Crystal record: IrIn5 (I4/mcm)

The starting structure is a guess, made by putting other elements into a structure that a learned potential had relaxed, and scaling its cell.

Method
VASP relaxed the cell in r2SCAN, with PBE PAW potentials (In_d, Ir), a 450 eV cutoff, Gaussian smearing of 0.1 eV. A copy was also relaxed with PBEsol (VASP) and the machine-learned potential PET-OMat-S.

Computing times, on virtual CPUs of a shared Intel Xeon server
Method | k-points | One run
r2SCAN (VASP) | 6×6×6 | not given
r2SCAN (GPAW) | 6×6×6 | 4.2 min on 8 CPUs
PBEsol (VASP) | 6×6×6 | not given
OFR2 (VASP) | 6×6×6 | not given
PET-OMat-S | n/a | under 1 s on 1 CPU
One run is the wall time to compute the 12-atom cell from scratch, at fixed geometry with those k-points, plus any analysis of its bands, orbitals and charges, which differs between methods.

The density of states is a broadened average over interpolated bands, and can be 20% or more from the value at the Fermi level itself.

Structure
The crystal is tetragonal (I4/mcm). Its primitive cell in extended XYZ format, in Å:
12
Lattice="-3.5852 3.5852 5.3093 3.5852 -3.5852 5.3093 3.5852 3.5852 -5.3093" pbc="T T T"
In 0 0 0
In 0 0 5.309
In 1.096 4.682 1.533
In 2.489 -1.096 3.776
In 2.489 1.096 1.533
In 1.096 2.489 3.776
In 2.489 -1.096 6.842
In 1.096 4.682 -1.533
In 1.096 2.489 6.842
In 2.489 1.096 -1.533
Ir 0 0 2.655
Ir 0 0 7.964

Properties
Property | r2SCAN | PBEsol | PET-OMat-S
Formation energy (eV/atom) | −0.184 | −0.108 | −0.104
Volume per atom (Å³) | 22.75 | 22.16 | 23.21
Bulk modulus (GPa) | n/a | n/a | 65
Density of states within 0.4 eV of E_F (states/eV per atom) | 0.34 | 0.38 | n/a

It has no band gap in r2SCAN, and the states at the Fermi level are mainly In p, Ir d and In s.

Stability
At 0 K, PET-OMat-S finds no imaginary vibration at the zone centre.